Relaxed surfaces of Cu5Ge2 (Cmcm)

Miller indices refer to the conventional cell with roughly a = 3.7 Å, b = 27.8 Å, c = 3.7 Å. A slab's termination, or an adsorbate's site, needn't be the most stable one. Unless it was free, the lattice is the bulk crystal's, which may come from another functional.

A (010) slab (10 Cu and 4 Ge atoms), relaxed in r2SCAN with the first 6 atoms held:
14
Lattice="3.6827 0 0 0 3.6908 0 0 0 25.3719" pbc="T T F"
Cu 2.762 0 10.61
Ge 0.921 1.845 10.613
Ge 2.762 0 13.039
Cu 0.921 1.845 13.026
Cu 0.921 0 14.782
Cu 2.762 1.845 14.791
Ge 2.762 0 6.967
Cu 0.921 1.845 7.106
Cu 0.921 0 8.836
Cu 2.762 1.845 8.84
Cu 2.762 0 16.539
Cu 0.921 1.845 16.528
Ge 0.921 0 18.344
Cu 2.762 1.845 18.258

A (041) slab (80 Cu and 32 Ge atoms), relaxed in r2SCAN:
112
Lattice="7.3815 0 0 1.8454 15.5059 0 0 0 27.0431" pbc="T T F"
Ge 7.383 2.262 7.339
Ge 1.86 10.67 7.504
Cu 5.542 8.15 7.559
Cu 1.854 8.248 7.581
Cu 1.948 1.149 7.981
Cu 5.434 1.142 7.969
Ge 1.819 5.911 8.13
Ge 5.581 5.885 8.126
Cu 3.809 9.66 8.326
Cu 7.272 9.694 8.311
Cu 1.526 3.589 8.626
Ge 3.657 14.373 8.613
Ge 7.417 14.369 8.632
Ge 3.696 2.601 8.653
Cu 5.878 3.569 8.663
Cu 7.826 12.049 8.934
Cu 3.26 12.052 8.922
Cu 3.681 7.307 9.016
Cu 7.409 7.379 9.014
Ge 5.54 11.169 8.996
Cu 7.377 0.511 9.393
Cu 3.694 0.242 9.497
Cu 3.696 4.861 9.604
Cu 7.389 5.072 9.82
Cu 1.853 8.961 9.918
Cu 5.541 8.813 9.953
Cu 5.537 13.345 10.105
Cu 1.847 13.592 10.234
Cu 1.91 1.852 10.438
Cu 5.459 1.853 10.448
Cu 5.483 6.437 10.642
Cu 1.903 6.468 10.647
Cu 3.74 10.385 10.772
Cu 7.344 10.372 10.789
Cu 3.707 14.971 11.115
Cu 7.368 14.982 11.138
Ge 1.815 4.066 11.357
Ge 5.578 4.053 11.4
Cu 7.4 7.937 11.483
Cu 3.682 7.975 11.518
Ge 3.63 12.536 11.793
Ge 7.441 12.555 11.773
Ge 7.384 1.003 11.907
Ge 3.684 0.958 11.994
Cu 3.691 5.539 12.225
Cu 7.39 5.562 12.278
Ge 1.865 9.504 12.341
Ge 5.523 9.466 12.361
Cu 5.548 14.013 12.66
Cu 1.835 14.102 12.734
Cu 3.684 3.145 12.933
Cu 7.399 3.147 13.029
Cu 1.858 7.09 13.104
Cu 5.533 7.082 13.096
Cu 5.618 11.63 13.396
Cu 1.782 11.651 13.456
Cu 1.857 0.086 13.585
Cu 5.529 0.111 13.615
Cu 1.871 4.68 13.858
Cu 5.52 4.685 13.868
Cu 7.399 8.635 13.939
Cu 3.684 8.608 14.008
Cu 3.707 13.145 14.243
Cu 7.38 13.222 14.36
Ge 1.855 2.279 14.611
Ge 5.535 2.297 14.605
Cu 7.389 6.204 14.687
Cu 3.692 6.235 14.75
Ge 3.689 10.77 15.019
Ge 7.387 10.745 15.109
Ge 1.868 14.709 15.218
Ge 5.528 14.693 15.197
Cu 3.684 3.792 15.441
Cu 7.397 3.829 15.478
Ge 1.819 7.709 15.605
Ge 5.572 7.721 15.571
Cu 1.805 12.294 15.915
Cu 5.579 12.279 15.889
Cu 3.721 1.37 16.17
Cu 7.357 1.397 16.177
Cu 1.891 5.299 16.315
Cu 5.492 5.328 16.32
Cu 1.841 9.899 16.584
Cu 5.543 9.9 16.58
Cu 3.699 13.752 16.699
Cu 1.856 2.815 17.037
Cu 5.532 2.95 17.001
Cu 7.379 13.84 16.977
Cu 7.387 6.707 17.149
Cu 3.689 6.876 17.355
Cu 3.697 11.421 17.459
Cu 7.381 11.379 17.673
Ge 5.528 0.606 17.93
Cu 3.676 4.449 17.947
Cu 7.405 4.385 17.943
Cu 2.253 15.205 18.038
Cu 5.126 15.215 18.053
Ge 3.697 9.097 18.336
Cu 1.516 8.151 18.393
Cu 5.887 8.175 18.368
Ge 1.881 12.891 18.415
Ge 5.497 12.898 18.405
Cu 3.792 2.097 18.627
Cu 7.273 2.067 18.635
Ge 1.816 5.827 18.844
Ge 5.575 5.861 18.838
Cu 1.991 10.597 19.024
Cu 5.395 10.608 19.043
Ge 1.846 1.064 19.449
Cu 1.845 3.494 19.382
Cu 5.536 3.594 19.392
Ge 7.387 9.547 19.613

A (151) slab (50 Cu and 20 Ge atoms), relaxed in r2SCAN with the first 22 atoms held:
70
Lattice="5.2138 0 0 -1.3177 15.1215 0 0 0 24.8152" pbc="T T F"
Cu 0.673 0.347 10.469
Ge 3.28 0.345 10.468
Cu 3.274 6.842 10.683
Ge 0.667 6.854 10.688
Cu -0.639 12.165 11.78
Ge 1.968 12.153 11.775
Ge 0.673 3.541 11.995
Cu 3.28 3.539 11.994
Cu 0.667 10.019 12.2
Cu 3.274 10.01 12.196
Cu 1.979 1.382 12.408
Cu 4.586 1.38 12.407
Cu -0.633 7.865 12.615
Cu 1.974 7.874 12.62
Ge -0.639 14.343 12.82
Cu 1.968 14.345 12.822
Cu 0.673 5.719 13.035
Ge 3.28 5.731 13.041
Ge -0.633 11.03 14.127
Cu 1.974 11.042 14.133
Cu 0.679 2.415 14.346
Ge 3.286 2.418 14.347
Ge 1.557 14.32 7.166
Ge 1.157 5.717 7.39
Cu -1.105 14.512 7.409
Cu 3.828 5.914 7.624
Cu 2.983 12.242 7.604
Cu 0.368 12.268 7.576
Cu 2.378 3.668 7.728
Cu -0.276 3.673 7.761
Ge 1.006 1.605 7.882
Cu 1.723 10.126 7.941
Cu 3.638 1.395 7.979
Cu -0.824 10.142 7.958
Ge 3.053 8.111 8.187
Cu 0.425 7.883 8.253
Ge -0.828 13.251 9.505
Cu 1.763 13.293 9.516
Ge 3.507 4.635 9.723
Cu 0.945 4.662 9.748
Cu 0.562 11.11 9.862
Cu 3.157 11.112 9.893
Cu 2.089 2.444 9.995
Cu 4.702 2.488 10.034
Cu -0.703 8.975 10.266
Cu 1.897 8.954 10.251
Cu 0.737 8.909 14.549
Cu 3.351 8.93 14.564
Cu 1.863 0.275 14.781
Cu 4.477 0.319 14.82
Cu 2.091 6.772 14.922
Cu -0.527 6.774 14.953
Cu -0.911 13.222 15.067
Ge 1.741 13.249 15.092
Ge 0.862 4.633 15.31
Cu 3.485 4.591 15.299
Ge 2.195 9.773 16.628
Cu -0.39 10.001 16.563
Cu 2.928 1.368 16.836
Ge 0.346 1.158 16.933
Cu 0.858 7.742 16.857
Cu 3.526 7.758 16.874
Cu 0.311 14.211 17.054
Cu 2.87 14.216 17.087
Cu -0.333 5.616 17.239
Cu 2.265 5.642 17.211
Cu 1.42 11.97 17.191
Cu 1.139 3.372 17.406
Ge 4.091 12.167 17.425
Ge 3.691 3.564 17.65

A (1 11 1) slab (60 Cu and 24 Ge atoms), relaxed in r2SCAN with the first 30 atoms held:
84
Lattice="5.2138 0 0 1.272 19.793 0 0 0 24.9248" pbc="T T F"
Cu 1.968 0.455 10.666
Cu 4.575 0.454 10.664
Ge 0.662 2.62 11.05
Cu 3.269 2.618 11.048
Ge 0.656 6.181 11.01
Cu 3.263 6.172 11.001
Cu 1.957 8.326 11.374
Cu 4.564 8.333 11.381
Cu 5.864 10.48 11.747
Cu 3.257 10.487 11.754
Cu 1.951 12.642 12.127
Ge 4.558 12.633 12.117
Cu 1.945 16.196 12.08
Ge 4.552 16.194 12.078
Cu 3.246 18.358 12.461
Cu 5.853 18.36 12.463
Cu 0.667 0.729 12.845
Ge 3.274 0.731 12.847
Cu 0.662 4.283 12.798
Ge 3.269 4.292 12.807
Cu 1.962 6.445 13.178
Cu 4.569 6.438 13.171
Cu 3.263 8.592 13.544
Cu 0.656 8.599 13.551
Ge 1.957 10.744 13.915
Cu 4.564 10.753 13.924
Ge 1.951 14.305 13.875
Cu 4.558 14.307 13.877
Cu 3.251 16.471 14.26
Cu 5.858 16.47 14.259
Ge 5.856 10.258 7.385
Cu 3.261 10.145 7.543
Ge 3.291 3.988 7.841
Cu 1.966 12.23 7.823
Cu 4.54 12.239 7.838
Cu 0.557 4.073 7.981
Ge 1.815 6.153 8.149
Cu 3.246 14.291 8.222
Cu 5.865 14.279 8.228
Ge 3.259 0.103 8.414
Cu 0.675 0.082 8.538
Ge 4.546 16.301 8.571
Cu 1.932 16.383 8.622
Cu 1.956 2.202 8.828
Cu 4.417 6.011 8.769
Cu 4.574 2.164 8.871
Cu 0.624 8.151 9.064
Ge 3.269 8.156 9.148
Cu 1.928 10.213 9.624
Cu 4.586 10.246 9.621
Cu 1.952 4.41 10.031
Cu 3.247 12.358 9.965
Cu 5.874 12.361 9.976
Cu 4.552 18.084 10.226
Ge 1.952 18.077 10.295
Ge 1.959 14.525 10.36
Cu 4.568 14.483 10.419
Cu 3.258 2.442 14.505
Ge 0.653 2.4 14.565
Ge 1.933 18.641 14.629
Cu 4.546 18.634 14.698
Cu 1.953 4.564 14.949
Cu 5.875 12.515 14.894
Cu 4.579 4.566 14.96
Cu 0.684 6.712 15.301
Cu 3.24 6.679 15.304
Ge 4.558 8.769 15.776
Cu 1.989 8.774 15.861
Cu 5.87 14.723 16.097
Cu 3.253 14.761 16.054
Cu 3.409 10.913 16.156
Cu 0.681 0.542 16.303
Ge 3.28 0.624 16.354
Cu 1.938 16.843 16.386
Ge 4.568 16.822 16.51
Cu 1.962 2.646 16.697
Cu 4.58 2.634 16.703
Ge 0.798 10.772 16.776
Cu 2.056 12.852 16.944
Cu 0.647 4.695 17.102
Cu 3.286 4.686 17.087
Ge 4.536 12.937 17.083
Cu 4.566 6.78 17.382
Ge 1.97 6.667 17.539

A (130) slab (80 Cu and 32 Ge atoms), relaxed in r2SCAN with the first 42 atoms held:
112
Lattice="7.3653 0 0 0 14.7253 0 0 0 27.8199" pbc="T T F"
Ge 0.921 0.176 11.666
Ge 4.603 0.176 11.666
Cu 0.921 4.733 11.809
Cu 4.603 4.733 11.809
Cu 2.762 8.689 12.195
Cu 6.445 8.689 12.195
Cu 2.762 13.259 12.332
Cu 6.445 13.259 12.332
Ge 2.762 3.118 12.464
Ge 6.445 3.118 12.464
Cu 0.921 7.053 12.859
Cu 4.603 7.053 12.859
Cu 0.921 11.621 12.997
Cu 4.603 11.621 12.997
Cu 2.762 0.867 13.377
Cu 6.445 0.867 13.377
Cu 2.762 5.436 13.515
Cu 6.445 5.436 13.515
Ge 0.921 9.37 13.91
Ge 4.603 9.37 13.91
Cu 0.921 13.955 14.041
Cu 4.603 13.955 14.041
Cu 0.921 3.8 14.179
Cu 4.603 3.8 14.179
Cu 2.762 7.755 14.565
Cu 6.445 7.755 14.565
Ge 2.762 12.312 14.708
Ge 6.445 12.312 14.708
Ge 0.921 1.563 15.086
Ge 4.603 1.563 15.086
Cu 0.921 6.12 15.229
Cu 4.603 6.12 15.229
Cu 2.762 10.076 15.615
Cu 6.445 10.076 15.615
Cu 2.762 14.646 15.752
Cu 6.445 14.646 15.752
Ge 2.762 4.505 15.884
Ge 6.445 4.505 15.884
Cu 0.921 8.44 16.279
Cu 4.603 8.44 16.279
Cu 0.921 13.009 16.417
Cu 4.603 13.009 16.417
Ge 0.921 6.099 7.178
Cu 0.921 10.913 7.388
Cu 4.603 10.94 7.404
Cu 2.891 4.93 7.842
Cu 6.315 4.93 7.842
Ge 2.797 9.427 7.86
Ge 6.41 9.427 7.86
Ge 0.921 13.228 8.103
Ge 4.603 13.253 8.12
Cu 0.921 3.536 8.315
Cu 4.603 3.393 8.521
Ge 2.724 2.044 8.608
Ge 6.483 2.044 8.608
Cu 2.657 7.231 8.7
Cu 6.549 7.231 8.7
Cu 2.759 11.745 8.892
Cu 6.448 11.745 8.892
Cu 0.921 0.673 9.004
Cu 4.603 0.725 9.016
Cu 4.603 5.698 9.43
Cu 0.921 5.653 9.577
Cu 0.921 10.171 9.71
Cu 4.603 10.224 9.779
Cu 2.764 14.073 9.855
Cu 6.443 14.073 9.855
Cu 2.773 4.072 10.152
Cu 6.433 4.072 10.152
Ge 4.603 7.928 10.308
Ge 0.921 7.945 10.479
Cu 0.921 12.547 10.608
Cu 4.603 12.57 10.623
Cu 0.921 2.446 10.747
Cu 4.603 2.426 10.853
Cu 2.788 6.396 11.174
Cu 6.418 6.396 11.174
Ge 2.747 10.941 11.33
Ge 6.46 10.941 11.33
Cu 2.704 2.238 16.702
Cu 6.502 2.238 16.702
Cu 2.71 6.827 16.92
Cu 6.497 6.827 16.92
Ge 4.603 10.75 17.286
Ge 0.921 10.757 17.275
Cu 4.603 0.757 17.44
Cu 0.921 0.469 17.516
Cu 4.603 5.419 17.627
Cu 0.921 5.154 17.791
Cu 2.765 9.15 17.919
Cu 6.441 9.15 17.919
Ge 2.989 13.74 18.295
Ge 6.218 13.74 18.295
Ge 0.921 2.819 18.52
Cu 3.111 3.796 18.651
Cu 6.096 3.796 18.651
Cu 0.921 7.54 18.673
Cu 4.603 7.65 18.719
Cu 0.921 12.792 18.862
Cu 2.818 11.361 19.046
Cu 6.388 11.361 19.046
Cu 2.647 1.3 19.089
Cu 6.559 1.3 19.089
Ge 2.789 6.087 19.391
Ge 6.418 6.087 19.391
Cu 0.921 9.896 19.588
Cu 4.603 9.916 19.758
Ge 4.603 2.377 19.904
Cu 4.603 14.692 19.913
Cu 2.737 8.36 20.19
Cu 6.469 8.36 20.19
Ge 4.603 12.344 20.395

A (191) slab (60 Cu and 24 Ge atoms), relaxed in r2SCAN with the first 38 atoms held:
84
Lattice="5.2138 0 0 -1.3292 17.9945 0 0 0 26.0023" pbc="T T F"
Cu -0.65 9.26 10.95
Cu 1.957 9.253 10.943
Ge -0.662 17.151 10.858
Cu 1.945 17.153 10.86
Cu 4.575 1.349 11.024
Cu 1.968 1.351 11.025
Cu 0.65 11.433 11.099
Cu 3.257 11.441 11.105
Ge 0.662 3.542 11.191
Cu 3.269 3.54 11.189
Ge -0.656 13.612 11.253
Cu 1.951 13.622 11.262
Cu 0.662 5.372 12.764
Ge 3.269 5.382 12.772
Cu -0.656 15.454 12.837
Ge 1.951 15.452 12.835
Cu 1.962 7.561 12.927
Cu 4.569 7.553 12.92
Cu 0.645 17.644 13
Cu 3.251 17.646 13.002
Cu 0.656 9.741 13.082
Cu 3.263 9.734 13.076
Cu 0.667 1.841 13.166
Ge 3.274 1.843 13.168
Cu -0.65 11.922 13.238
Ge 1.957 11.912 13.23
Ge 0.667 3.683 14.749
Cu 3.274 3.673 14.741
Ge -0.65 13.752 14.812
Cu 1.957 13.754 14.813
Cu 1.968 5.854 14.897
Cu 4.575 5.861 14.903
Cu 0.65 15.946 14.979
Cu 3.257 15.944 14.977
Ge 0.673 0.143 15.144
Cu 3.28 0.141 15.142
Cu 0.662 8.034 15.053
Cu 3.269 8.042 15.059
Ge 0.46 16.831 7.477
Cu 1.772 14.77 7.693
Cu 3.082 16.958 7.683
Cu -0.792 14.737 7.768
Ge 3.323 4.644 8.005
Cu 0.586 4.746 8.044
Ge 1.837 6.831 8.023
Cu 4.414 6.78 8.541
Ge 3.277 8.986 8.643
Cu 0.715 0.71 8.773
Ge 3.285 0.846 8.776
Cu 0.626 8.845 8.775
Cu 1.968 2.919 9.017
Cu 1.906 10.935 8.988
Cu -0.648 10.97 8.983
Cu 0.619 13.026 9.038
Cu 3.183 12.997 9.038
Cu 4.629 2.878 9.073
Ge 3.011 15.33 9.667
Cu 0.505 15.341 9.842
Cu 1.953 5.258 10.095
Cu 3.273 7.168 10.748
Ge 0.603 7.116 10.791
Ge -0.591 10.179 15.211
Cu 1.953 10.126 15.254
Cu 3.272 12.037 15.907
Cu 4.72 1.954 16.161
Ge 2.214 1.965 16.335
Cu 0.596 14.417 16.93
Cu 2.042 4.297 16.964
Cu 4.607 4.269 16.964
Cu 0.659 6.324 17.02
Cu 3.319 6.36 17.015
Cu 3.257 14.376 16.985
Cu -0.615 8.449 17.228
Ge 1.94 16.448 17.226
Cu -0.703 16.585 17.23
Ge 1.948 8.308 17.359
Cu 0.811 10.515 17.462
Ge 3.388 10.464 17.979
Cu -0.575 12.548 17.958
Ge 1.902 12.651 17.998
Cu 0.803 2.557 18.234
Cu 2.144 0.337 18.319
Cu 3.453 2.524 18.31
Ge 4.765 0.464 18.525

A (130) slab (80 Cu and 32 Ge atoms), relaxed in r2SCAN with the first 42 atoms held:
112
Lattice="7.3653 0 0 0 14.7253 0 0 0 27.6885" pbc="T T F"
Ge 0.921 12.126 11.535
Ge 4.603 12.126 11.535
Cu 0.921 1.958 11.677
Cu 4.603 1.958 11.677
Cu 2.762 5.913 12.064
Cu 6.445 5.913 12.064
Cu 2.762 10.484 12.201
Cu 6.445 10.484 12.201
Ge 2.762 0.343 12.332
Ge 6.445 0.343 12.332
Cu 0.921 4.277 12.727
Cu 4.603 4.277 12.727
Cu 0.921 8.846 12.865
Cu 4.603 8.846 12.865
Cu 2.762 12.817 13.246
Cu 6.445 12.817 13.246
Cu 2.762 2.66 13.383
Cu 6.445 2.66 13.383
Ge 0.921 6.595 13.779
Ge 4.603 6.595 13.779
Cu 0.921 11.18 13.91
Cu 4.603 11.18 13.91
Cu 0.921 1.024 14.047
Cu 4.603 1.024 14.047
Cu 2.762 4.98 14.434
Cu 6.445 4.98 14.434
Ge 2.762 9.537 14.576
Ge 6.445 9.537 14.576
Ge 0.921 13.514 14.954
Ge 4.603 13.514 14.954
Cu 0.921 3.345 15.097
Cu 4.603 3.345 15.097
Cu 2.762 7.301 15.484
Cu 6.445 7.301 15.484
Cu 2.762 11.871 15.621
Cu 6.445 11.871 15.621
Ge 2.762 1.73 15.752
Ge 6.445 1.73 15.752
Cu 0.921 5.665 16.147
Cu 4.603 5.665 16.147
Cu 0.921 10.234 16.285
Cu 4.603 10.234 16.285
Cu 0.951 8.334 7.275
Cu 4.574 8.331 7.287
Ge 2.759 14.582 7.417
Ge 6.454 6.832 7.62
Ge 2.753 6.751 7.692
Cu 2.76 2.258 7.847
Cu 6.441 2.467 7.867
Ge 0.978 10.662 8.053
Ge 4.549 10.659 8.066
Cu 0.769 0.732 8.336
Cu 4.747 0.73 8.345
Cu 1.364 12.974 8.566
Cu 4.158 12.976 8.575
Cu 2.766 4.618 8.706
Cu 6.446 9.139 8.737
Cu 6.437 4.761 8.769
Cu 2.76 9.028 8.814
Ge 6.444 13.787 8.832
Cu 0.935 2.985 9.322
Cu 4.584 2.986 9.324
Cu 0.873 7.431 9.565
Cu 4.654 7.424 9.561
Cu 6.444 11.48 9.678
Cu 2.762 11.351 9.822
Cu 2.762 1.208 10.002
Cu 6.443 1.331 10.045
Ge 0.947 5.194 10.369
Ge 4.574 5.195 10.381
Cu 0.892 9.797 10.479
Cu 4.631 9.792 10.485
Cu 0.901 14.365 10.657
Cu 4.617 14.365 10.667
Cu 2.76 3.573 11.037
Cu 6.445 3.613 11.038
Ge 2.762 8.159 11.186
Ge 6.447 8.167 11.195
Cu 2.742 14.194 16.56
Cu 6.472 14.198 16.584
Cu 2.718 4.053 16.782
Cu 6.488 4.056 16.786
Ge 0.915 7.99 17.168
Ge 4.605 7.989 17.161
Cu 0.921 12.517 17.267
Cu 4.612 12.677 17.326
Cu 4.61 2.599 17.477
Cu 0.91 2.395 17.636
Cu 2.753 6.375 17.786
Cu 6.452 6.374 17.787
Ge 2.872 10.908 18.092
Ge 6.349 10.895 18.103
Ge 0.926 0.076 18.391
Cu 3.144 0.967 18.544
Cu 6.083 0.982 18.568
Cu 0.919 4.752 18.559
Cu 4.603 4.85 18.554
Cu 2.714 8.616 18.888
Cu 6.48 8.593 18.917
Cu 2.609 13.208 18.969
Cu 6.619 13.202 18.991
Ge 2.791 3.266 19.215
Ge 6.41 3.287 19.244
Cu 0.928 7.029 19.548
Cu 4.586 7.14 19.548
Cu 0.934 11.398 19.523
Cu 4.61 11.823 19.684
Ge 4.613 14.227 19.741
Cu 2.778 5.517 20.056
Cu 6.424 5.542 20.059
Ge 4.598 9.507 20.195
Ge 0.916 9.229 20.461

A (190) slab (50 Cu and 20 Ge atoms), relaxed in r2SCAN:
70
Lattice="3.6827 0 0 0 21.4947 0 0 0 25.2253" pbc="T T F"
Ge 0.921 15.811 7.2
Ge 0.921 6.155 7.252
Cu 0.921 13.353 7.317
Cu 0.921 3.753 7.493
Cu 0.921 1.337 7.6
Ge 2.762 12.075 8.041
Ge 2.762 0.081 8.297
Cu 2.762 7.398 8.339
Cu 2.762 14.52 8.448
Cu 2.762 16.959 8.384
Cu 2.762 4.998 8.603
Cu 2.762 2.538 8.686
Cu 0.921 11.025 8.951
Ge 0.921 8.681 9.227
Cu 0.921 20.546 9.247
Ge 0.921 18.195 9.401
Cu 0.921 15.741 9.821
Cu 0.921 6.289 9.867
Cu 0.921 13.306 9.851
Cu 0.921 3.843 9.951
Cu 0.921 1.349 10.145
Cu 2.762 10.102 10.309
Cu 2.762 19.572 10.588
Cu 2.762 7.649 10.887
Cu 2.762 17.1 10.941
Ge 2.762 14.567 11.052
Ge 2.762 2.673 11.225
Cu 2.762 5.156 11.182
Ge 0.921 11.525 11.509
Cu 0.921 9 11.824
Ge 0.921 21.009 11.756
Cu 0.921 18.477 12.071
Cu 0.921 15.961 12.345
Cu 0.921 6.539 12.357
Cu 0.921 4.019 12.501
Cu 2.762 12.878 12.724
Cu 2.762 0.936 12.881
Cu 2.762 10.358 12.868
Cu 2.762 19.915 13.154
Cu 2.762 7.897 13.402
Ge 2.762 17.382 13.469
Ge 2.762 5.372 13.716
Cu 0.921 11.741 14.043
Ge 0.921 14.224 14
Ge 0.921 2.33 14.173
Cu 0.921 9.248 14.339
Cu 0.921 21.292 14.285
Cu 0.921 18.82 14.638
Cu 0.921 6.795 14.916
Cu 2.762 15.548 15.081
Cu 2.762 13.054 15.274
Cu 2.762 1.156 15.404
Cu 2.762 3.591 15.375
Cu 2.762 10.608 15.358
Ge 2.762 20.196 15.824
Ge 2.762 8.216 15.998
Cu 2.762 17.846 15.978
Cu 2.762 5.872 16.274
Cu 0.921 14.359 16.539
Cu 0.921 11.9 16.622
Cu 0.921 2.377 16.777
Cu 0.921 21.433 16.841
Cu 0.921 9.499 16.886
Ge 0.921 16.816 16.928
Ge 0.921 4.822 17.185
Cu 2.762 15.56 17.625
Cu 2.762 13.144 17.732
Cu 2.762 3.544 17.909
Ge 2.762 1.086 18.025
Ge 2.762 10.742 17.973

A (241) slab (70 Cu and 28 Ge atoms), relaxed in r2SCAN with the first 36 atoms held:
98
Lattice="8.2383 0 0 2.4657 14.0383 0 0 0 25.3357" pbc="T T F"
Cu 4.957 4.791 10.664
Ge 6.603 9.063 10.848
Cu 4.13 12.657 10.868
Ge 3.311 2.874 11.049
Ge 9.076 6.511 11.08
Ge 5.783 0.322 11.28
Cu 2.484 10.767 11.26
Cu 7.43 4.594 11.465
Cu 9.076 8.857 11.647
Cu 6.603 12.472 11.673
Cu 5.783 2.683 11.851
Cu 3.311 6.314 11.881
Cu 8.256 0.14 12.085
Cu 4.957 10.563 12.06
Cu 1.664 4.403 12.267
Ge 3.311 8.675 12.452
Cu 9.076 12.269 12.472
Ge 8.256 2.486 12.652
Ge 5.783 6.123 12.683
Cu 7.43 10.379 12.864
Ge 4.957 13.972 12.884
Cu 4.137 4.206 13.068
Cu 5.783 8.469 13.251
Cu 3.311 12.084 13.276
Cu 2.491 2.295 13.455
Cu 8.256 5.927 13.484
Cu 9.903 10.175 13.663
Cu 7.43 13.791 13.689
Cu 6.61 4.015 13.871
Ge 8.256 8.288 14.055
Cu 5.783 11.881 14.076
Ge 4.964 2.098 14.256
Ge 2.491 5.735 14.287
Cu 4.137 9.991 14.467
Ge 9.903 13.584 14.488
Cu 0.845 3.819 14.672
Cu 6.74 12.107 7.359
Ge 5.085 10.388 7.478
Ge 1.822 3.917 7.677
Cu 3.542 5.524 7.66
Ge 4.321 0.681 7.753
Ge 7.716 7.258 7.818
Cu 2.381 13.439 7.864
Cu 9.097 11.572 8.157
Cu 5.878 5.552 8.335
Cu 7.472 9.8 8.264
Cu 4.4 3.302 8.521
Cu 5.693 8.21 8.512
Cu 4.855 13.281 8.483
Cu 2.451 1.846 8.63
Cu 1.723 7.049 8.671
Cu 3.277 11.361 8.792
Cu 6.447 1.037 8.916
Cu 8.327 5.192 8.933
Ge 9.866 9.453 9.128
Ge 6.678 3.424 9.31
Cu 7.507 13.029 9.379
Ge 4.027 6.921 9.544
Ge 0.679 0.717 9.704
Cu 5.798 11.212 9.707
Cu 2.497 4.958 9.917
Cu 4.076 9.36 9.953
Cu 0.818 3.122 10.098
Cu 9.894 12.842 10.138
Cu 6.709 6.715 10.345
Cu 3.369 0.503 10.489
Cu 8.262 10.904 10.498
Cu 2.432 8.107 14.846
Cu 8.243 11.744 14.838
Cu 7.331 1.895 14.991
Cu 4.983 5.488 15.238
Cu 6.612 9.805 15.198
Cu 3.305 3.651 15.419
Cu 4.191 13.288 15.383
Ge 5.122 7.892 15.631
Cu 2.469 11.435 15.629
Ge 1.775 1.688 15.792
Ge 7.362 5.185 16.026
Cu 8.999 9.618 15.957
Ge 6.64 13.194 16.208
Cu 5.713 3.417 16.403
Cu 7.592 7.572 16.42
Cu 4.991 11.286 16.544
Cu 4.079 1.56 16.665
Cu 3.351 6.764 16.706
Cu 0.109 0.399 16.824
Cu 1.402 5.308 16.814
Cu 3.412 9.367 16.853
Cu 8.162 3.058 17.001
Cu 9.034 12.848 17.072
Cu 7.408 11.076 17.179
Ge 6.324 1.351 17.518
Cu 5.886 9.208 17.471
Ge 1.48 7.929 17.583
Cu 2.259 3.086 17.676
Ge 3.98 4.692 17.658
Ge 3.183 12.26 17.857
Cu 9.766 10.541 17.977

A (150) slab (80 Cu and 32 Ge atoms), relaxed in r2SCAN with the first 42 atoms held:
112
Lattice="7.3653 0 0 0 16.4718 0 0 0 26.1941" pbc="T T F"
Cu 0.921 0.552 10.942
Cu 4.603 0.552 10.942
Cu 0.921 10.026 11.218
Cu 4.603 10.026 11.218
Ge 0.921 3.052 11.479
Ge 4.603 3.052 11.479
Ge 2.762 6.095 11.649
Ge 6.445 6.095 11.649
Ge 0.921 12.512 11.765
Ge 4.603 12.512 11.765
Ge 2.762 15.555 11.935
Ge 6.445 15.555 11.935
Cu 2.762 8.581 12.196
Cu 6.445 8.581 12.196
Cu 2.762 1.583 12.472
Cu 6.445 1.583 12.472
Cu 2.762 11.068 12.741
Cu 6.445 11.068 12.741
Cu 2.762 4.083 13.009
Cu 6.445 4.083 13.009
Cu 0.921 7.118 13.185
Cu 4.603 7.118 13.185
Cu 2.762 13.556 13.287
Cu 6.445 13.556 13.287
Cu 0.921 0.119 13.462
Cu 4.603 0.119 13.462
Cu 0.921 9.606 13.73
Cu 4.603 9.606 13.73
Cu 0.921 2.619 13.999
Cu 4.603 2.619 13.999
Cu 0.921 12.094 14.276
Cu 4.603 12.094 14.276
Ge 0.921 5.119 14.536
Ge 4.603 5.119 14.536
Ge 2.762 8.163 14.706
Ge 6.445 8.163 14.706
Ge 0.921 14.579 14.823
Ge 4.603 14.579 14.823
Ge 2.762 1.151 14.992
Ge 6.445 1.151 14.992
Cu 2.762 10.648 15.253
Cu 6.445 10.648 15.253
Ge 2.743 4.918 7.049
Cu 2.757 9.083 7.385
Cu 6.446 9.429 7.41
Ge 2.759 14.097 7.378
Cu 0.651 5.648 7.694
Cu 4.836 5.65 7.702
Cu 0.767 15.122 7.98
Cu 4.748 15.127 7.99
Cu 1.407 3.311 8.336
Cu 4.077 3.313 8.316
Cu 0.829 7.972 8.268
Cu 4.689 7.978 8.261
Ge 0.941 0.978 8.41
Ge 4.584 0.992 8.427
Ge 6.423 4.073 8.531
Ge 0.992 10.394 8.59
Ge 4.532 10.397 8.578
Cu 1.324 12.761 8.776
Cu 4.195 12.76 8.772
Ge 6.443 13.663 8.861
Cu 2.758 6.553 8.988
Cu 6.437 6.579 9.266
Cu 2.762 15.902 9.364
Cu 6.442 16.117 9.45
Cu 2.763 8.977 9.788
Cu 6.442 9.054 9.804
Cu 2.758 1.961 9.945
Cu 6.459 2.082 9.911
Cu 0.984 5.07 10.147
Cu 4.526 5.065 10.148
Cu 6.443 11.551 10.086
Cu 2.761 11.445 10.25
Cu 0.909 14.565 10.492
Cu 4.613 14.561 10.492
Cu 0.941 7.542 10.718
Cu 4.58 7.544 10.716
Cu 2.786 3.605 15.525
Cu 6.422 3.606 15.513
Cu 2.757 13.118 15.759
Cu 6.45 13.125 15.76
Cu 2.774 6.075 15.953
Cu 6.435 6.077 15.955
Cu 4.606 9.301 16.218
Cu 2.746 15.616 16.234
Cu 6.465 15.628 16.25
Cu 0.917 9.164 16.394
Cu 0.921 2.083 16.574
Cu 4.603 2.151 16.604
Cu 0.921 11.668 16.816
Cu 4.604 11.724 16.811
Cu 0.92 4.541 16.976
Cu 4.607 4.669 17.114
Cu 0.924 14.124 17.335
Cu 4.605 14.147 17.324
Ge 0.924 6.986 17.597
Cu 3.089 7.978 17.568
Cu 6.125 7.984 17.567
Ge 2.776 10.341 17.796
Ge 6.431 10.354 17.804
Ge 4.59 0.113 17.888
Ge 0.943 0.103 17.951
Ge 2.75 3.091 18.028
Ge 6.456 3.11 18.012
Cu 2.766 12.711 18.195
Cu 6.444 12.719 18.197
Cu 2.63 5.509 18.407
Cu 6.587 5.518 18.425
Cu 2.774 15.153 18.636
Cu 6.44 15.162 18.633
Ge 4.604 6.648 18.862
